Relaxed structures: I-4 Cu2ZnSnSe4(100) on F-43m ZnSe(100)

1 cell of Cu2ZnSnSe4(100) on 4 of ZnSe(100), with [010] along [001]; the film is strained by −0.4% and −0.6% in the plane and +0.7% along its normal. The learned potential PET-MAD placed the film on the substrate, for up to three pairs of terminations. DFT then relaxed up to 6 Å on each side of the interface, with the rest of the substrate held and the rest of the film rigid, and the same atoms of each slab alone.

The strained slab of I-4 Cu2ZnSnSe4(100) alone (16 Cu, 32 Se, 8 Sn and 8 Zn atoms), relaxed in r2SCAN+rVV10:
64
Lattice="3.9914 3.9914 0 -7.9828 7.9828 0 0 0 36" pbc="T T F"
Se 2.833 3.747 6.539
Se -6.684 7.767 6.64
Sn -2.217 9.31 7.919
Zn -5.886 9.807 8.008
Cu 2.132 5.19 8.177
Cu -2.013 6.652 8.596
Se 0.162 6.088 9.183
Se 0.034 1.952 9.349
Se -4.081 6.061 9.398
Se -4.088 9.901 9.635
Cu 0.017 0.027 10.779
Sn 0.013 4.039 10.828
Zn -3.908 4.07 10.761
Cu -3.964 7.914 10.918
Se -1.944 7.862 12.189
Se -6.003 8.067 12.174
Se -2.058 4.01 12.343
Se 2.122 4.026 12.298
Cu -1.979 2.007 13.671
Zn 2.008 2.01 13.681
Sn -5.973 5.999 13.671
Cu -1.975 5.995 13.681
Se 0.016 6.085 15.011
Se -0.016 1.889 15.055
Se -3.865 6.021 15.156
Se -4.054 9.997 15.202
Zn -3.979 4.006 16.539
Sn 0.015 4.003 16.53
Cu -7.962 7.991 16.539
Cu -3.975 7.994 16.529
Se -2.012 7.877 17.914
Se -5.971 8.081 17.869
Se 2.122 4.026 18.015
Se -2.058 4.01 18.061
Cu -1.979 2.007 19.388
Zn 2.008 2.01 19.398
Sn -5.973 5.999 19.388
Cu -1.975 5.995 19.398
Se 0.016 6.085 20.728
Se -0.016 1.889 20.773
Se -3.865 6.021 20.874
Se -4.054 9.997 20.919
Sn 0.015 4.003 22.247
Cu -3.975 7.994 22.247
Zn -3.979 4.006 22.257
Cu -7.962 7.991 22.257
Se -2.012 7.877 23.631
Se -5.971 8.081 23.587
Se 2.122 4.026 23.732
Se -2.058 4.01 23.778
Cu -1.938 2.014 25.079
Zn 1.916 1.996 25.141
Sn -5.98 5.994 25.078
Cu -2 5.992 25.172
Se 0.077 6.066 26.383
Se -0.04 2.215 26.559
Se -3.946 5.973 26.595
Se -4.059 9.808 26.676
Cu 3.776 4.039 27.129
Cu -3.16 7.874 27.758
Zn 0.073 7.909 27.963
Sn 0.606 4.281 28.24
Se -1.907 4.762 29.345
Se -1.807 7.189 29.488

The interface (16 Cu, 60 Se, 8 Sn and 36 Zn atoms), relaxed in r2SCAN+rVV10:
120
Lattice="3.9914 3.9914 0 -7.9828 7.9828 0 0 0 57.6" pbc="T T F"
Se -0.01 1.993 7.213
Se -4.001 5.985 7.213
Zn -0.003 0.492 8.938
Zn 0 3.499 8.935
Zn -3.995 4.484 8.938
Zn -3.992 7.491 8.935
Se -1.997 3.993 10.256
Se 1.991 3.994 10.259
Se -5.989 7.984 10.256
Se -2.001 7.985 10.259
Zn -1.974 5.989 11.686
Zn 1.976 5.99 11.687
Zn -5.965 9.981 11.686
Zn -2.016 9.982 11.687
Se 0 1.996 13.092
Se -3.991 5.987 13.092
Se 0 5.987 13.092
Se -3.991 9.979 13.092
Zn 0 0 14.504
Zn -3.991 3.991 14.504
Zn 0 3.991 14.504
Zn -3.991 7.983 14.504
Se -1.996 3.991 15.915
Se 1.996 3.991 15.915
Se -5.987 7.983 15.915
Se -1.996 7.983 15.915
Zn -1.996 1.996 17.326
Zn 1.996 1.996 17.326
Zn -5.987 5.987 17.326
Zn -1.996 5.987 17.326
Se 0 1.996 18.737
Se -3.991 5.987 18.737
Se 0 5.987 18.737
Se -3.991 9.979 18.737
Zn 0 0 20.148
Zn -3.991 3.991 20.148
Zn 0 3.991 20.148
Zn -3.991 7.983 20.148
Se -1.993 7.972 21.54
Se -1.994 3.966 21.552
Se 1.994 3.986 21.566
Se -5.988 8.006 21.556
Zn -1.981 5.971 22.934
Zn -2.004 9.977 22.917
Zn 1.981 2 23.006
Zn 2.009 5.972 22.992
Se -3.991 5.994 24.304
Se -0.012 2.057 24.432
Se -0.018 5.967 24.382
Se -3.958 10.036 24.358
Zn -3.777 4.016 25.665
Zn -4.033 8.014 25.662
Zn 3.789 4.065 25.8
Zn 0.06 4.076 25.949
Se -5.947 7.648 27.204
Se -2.009 7.741 27.243
Se 2.005 3.486 27.292
Se -2.042 3.989 27.298
Cu 1.989 5.718 27.74
Cu -0.058 0.251 28.698
Sn -4.018 8.098 28.845
Zn -4.008 4.123 28.869
Se 0.088 2.235 29.968
Se -0.01 5.959 29.97
Se -3.928 10.274 30.178
Se -3.954 6.025 30.346
Sn -1.955 2.082 31.512
Zn 1.974 2.103 31.505
Cu -1.842 6.053 31.5
Cu -6.004 6.078 31.589
Se -1.871 8.046 32.86
Se -6.07 8.073 32.91
Se -1.933 4.189 33.005
Se 2.042 4 33.051
Cu 0.036 0.092 34.388
Zn -3.949 4.075 34.388
Cu 0.039 4.079 34.378
Sn -3.951 8.069 34.379
Se 0.126 2.083 35.718
Se -0.078 6.042 35.763
Se -3.945 5.996 35.91
Se -3.929 10.176 35.864
Sn -1.956 2.082 37.237
Zn 2.038 2.079 37.247
Cu -5.948 6.075 37.237
Cu -1.96 6.079 37.247
Se -6.065 8.038 38.621
Se -1.869 8.07 38.577
Se -1.933 4.189 38.722
Se 2.042 4 38.768
Cu 0.036 0.092 40.106
Zn -3.949 4.075 40.106
Cu 0.039 4.079 40.096
Sn -3.951 8.069 40.096
Se 0.126 2.083 41.435
Se -0.078 6.042 41.48
Se -3.945 5.996 41.627
Se -3.929 10.176 41.581
Sn -1.956 2.082 42.955
Zn 2.038 2.079 42.964
Cu -5.948 6.075 42.954
Cu -1.96 6.079 42.964
Se -6.065 8.038 44.339
Se -1.869 8.07 44.294
Se -1.933 4.189 44.44
Se 2.042 4 44.486
Cu 0.041 4.042 45.831
Zn -3.951 4.07 45.845
Cu -7.929 7.992 45.85
Sn -3.956 8.039 45.795
Se -0.014 2.042 47.164
Se 0.045 6.032 47.186
Se -4.14 10.099 47.337
Se -3.719 6.007 47.392
Cu -5.93 6.052 47.699
Zn 1.731 2.74 48.55
Cu -1.664 5.427 48.617
Sn -1.991 2.186 48.935
Se 2.23 4.087 50.328
Se -2.192 4.15 50.401

The strained slab of I-4 Cu2ZnSnSe4(100) alone (16 Cu, 32 Se, 8 Sn and 8 Zn atoms), relaxed in r2SCAN+rVV10:
64
Lattice="3.9914 3.9914 0 -7.9828 7.9828 0 0 0 38.4" pbc="T T F"
Se -6.034 8.322 7.482
Se -1.952 7.888 7.568
Sn -4.056 8.107 8.933
Cu -7.281 7.747 9.276
Zn -0.613 8.387 9.356
Cu 0.021 4.056 10.175
Se 0.106 1.84 10.466
Se 0.017 6.258 10.533
Se -3.898 6.151 10.72
Se -3.908 10.043 10.699
Zn 2.034 2.075 12.033
Cu -5.902 6.066 12.036
Cu -1.858 6.051 12.03
Sn -1.911 2.084 12.079
Se -6.064 8.033 13.435
Se -1.866 8.059 13.389
Se -1.935 4.186 13.534
Se 2.041 3.997 13.58
Cu 0.034 0.089 14.917
Zn -3.95 4.071 14.917
Cu 0.038 4.076 14.907
Sn -3.953 8.066 14.907
Se 0.125 2.08 16.247
Se -0.08 6.039 16.292
Se -3.946 5.993 16.438
Se -3.93 10.173 16.393
Sn -1.957 2.078 17.766
Zn 2.037 2.076 17.776
Cu -5.949 6.072 17.766
Cu -1.961 6.076 17.776
Se -1.871 8.067 19.106
Se -6.067 8.034 19.15
Se 2.041 3.997 19.297
Se -1.935 4.186 19.251
Cu 0.034 0.089 20.634
Zn -3.95 4.071 20.634
Cu 0.038 4.076 20.625
Sn -3.953 8.066 20.625
Se 0.125 2.08 21.964
Se -0.08 6.039 22.009
Se -3.93 10.173 22.11
Se -3.946 5.993 22.156
Sn -1.957 2.078 23.483
Zn 2.037 2.076 23.493
Cu -5.949 6.072 23.483
Cu -1.961 6.076 23.493
Se -1.871 8.067 24.823
Se -6.067 8.034 24.868
Se 2.041 3.997 25.014
Se -1.935 4.186 24.969
Sn -3.957 8.036 26.323
Cu 0.039 4.039 26.36
Zn -3.952 4.067 26.374
Cu -7.931 7.988 26.379
Se -0.015 2.039 27.692
Se 0.044 6.029 27.715
Se -3.72 6.003 27.921
Se -4.141 10.095 27.866
Cu -5.931 6.049 28.227
Zn 1.73 2.736 29.079
Cu -1.665 5.424 29.146
Sn -1.992 2.182 29.464
Se -2.194 4.147 30.93
Se 2.229 4.084 30.857

The interface (16 Cu, 60 Se, 8 Sn and 36 Zn atoms), relaxed in r2SCAN+rVV10:
120
Lattice="3.9914 3.9914 0 -7.9828 7.9828 0 0 0 56" pbc="T T F"
Zn 1.99 2.002 6.82
Zn -2.001 5.994 6.82
Se -0.246 1.996 6.943
Se -4.238 5.988 6.943
Se 0.238 5.988 6.939
Se -3.754 9.979 6.939
Zn -0.005 3.993 8.406
Zn 3.988 3.991 8.405
Zn -3.996 7.985 8.406
Zn -0.004 7.982 8.405
Se -2 4.002 9.835
Se 1.991 3.98 9.834
Se -5.991 7.994 9.835
Se -2.001 7.972 9.834
Zn -1.996 1.996 11.246
Zn 1.996 1.996 11.246
Zn -5.987 5.987 11.246
Zn -1.996 5.987 11.246
Se 0 1.996 12.658
Se -3.991 5.987 12.658
Se 0 5.987 12.658
Se -3.991 9.979 12.658
Zn 0 0 14.069
Zn -3.991 3.991 14.069
Zn 0 3.991 14.069
Zn -3.991 7.983 14.069
Se -1.996 3.991 15.48
Se 1.996 3.991 15.48
Se -5.987 7.983 15.48
Se -1.996 7.983 15.48
Zn -1.996 1.996 16.891
Zn 1.996 1.996 16.891
Zn -5.987 5.987 16.891
Zn -1.996 5.987 16.891
Se 0 1.996 18.302
Se -3.991 5.987 18.302
Se 0 5.987 18.302
Se -3.991 9.979 18.302
Zn 0.005 3.993 19.72
Zn 3.988 3.991 19.728
Zn -3.992 7.982 19.723
Zn -0.001 7.982 19.737
Se -1.982 3.954 21.121
Se 1.991 3.959 21.129
Se -5.987 8.02 21.121
Se -2.009 8.021 21.128
Zn -1.987 5.982 22.508
Zn -1.909 1.938 22.575
Zn -5.98 9.974 22.63
Zn -2.079 10.051 22.575
Se -4.013 5.869 23.894
Se 0.025 6.128 23.898
Se 0.026 1.79 24.067
Se -4.019 10.208 24.055
Zn -0.404 3.991 24.691
Zn -3.564 8.01 24.669
Se -1.765 8.025 26.307
Se -2.165 4.041 26.365
Sn 2.051 5.686 27.488
Zn -1.742 6.043 27.661
Cu -1.877 9.636 27.887
Cu 2.06 3.146 28.036
Se -3.855 10.424 28.905
Se -3.887 6.17 29.005
Se 0.126 2.357 29.065
Se 0.101 6.259 29.233
Zn 0.168 0.388 30.44
Sn -3.892 8.303 30.443
Cu -3.869 4.295 30.462
Cu 0.119 4.267 30.501
Se -1.887 4.389 31.822
Se 2.113 4.19 31.853
Se -5.955 8.308 31.999
Se -1.774 8.324 31.953
Sn -1.886 2.315 33.327
Cu 2.112 2.31 33.337
Cu -5.875 6.305 33.327
Zn -1.889 6.309 33.337
Se -3.913 6.188 34.711
Se -3.88 10.384 34.666
Se 0.221 2.337 34.812
Se 0.033 6.312 34.858
Zn 0.107 0.322 36.195
Cu -3.875 4.306 36.195
Cu 0.112 4.309 36.185
Sn -3.882 8.302 36.185
Se -1.885 4.397 37.525
Se 2.075 4.192 37.57
Se -5.955 8.308 37.717
Se -1.774 8.324 37.671
Sn -1.886 2.315 39.044
Cu -5.875 6.305 39.044
Cu 2.112 2.31 39.054
Zn -1.889 6.309 39.054
Se -3.913 6.188 40.428
Se -3.88 10.384 40.384
Se 0.221 2.337 40.529
Se 0.033 6.312 40.575
Zn 0.107 0.322 41.913
Cu -3.875 4.306 41.913
Cu 0.112 4.309 41.903
Sn -3.882 8.302 41.903
Se -1.885 4.397 43.242
Se 2.075 4.192 43.287
Se -5.955 8.308 43.434
Se -1.774 8.324 43.388
Sn -1.893 2.31 44.734
Cu -5.834 6.313 44.735
Cu 2.086 2.308 44.828
Zn -1.981 6.295 44.797
Se -3.819 10.364 46.038
Se -3.936 6.514 46.215
Se 0.14 2.288 46.251
Se 0.028 6.123 46.332
Cu -4.112 4.346 46.785
Cu 0.926 4.189 47.414
Zn 0.169 0.233 47.619
Sn -3.29 8.579 47.895
Se -5.804 9.06 49.001
Se 2.28 3.504 49.144
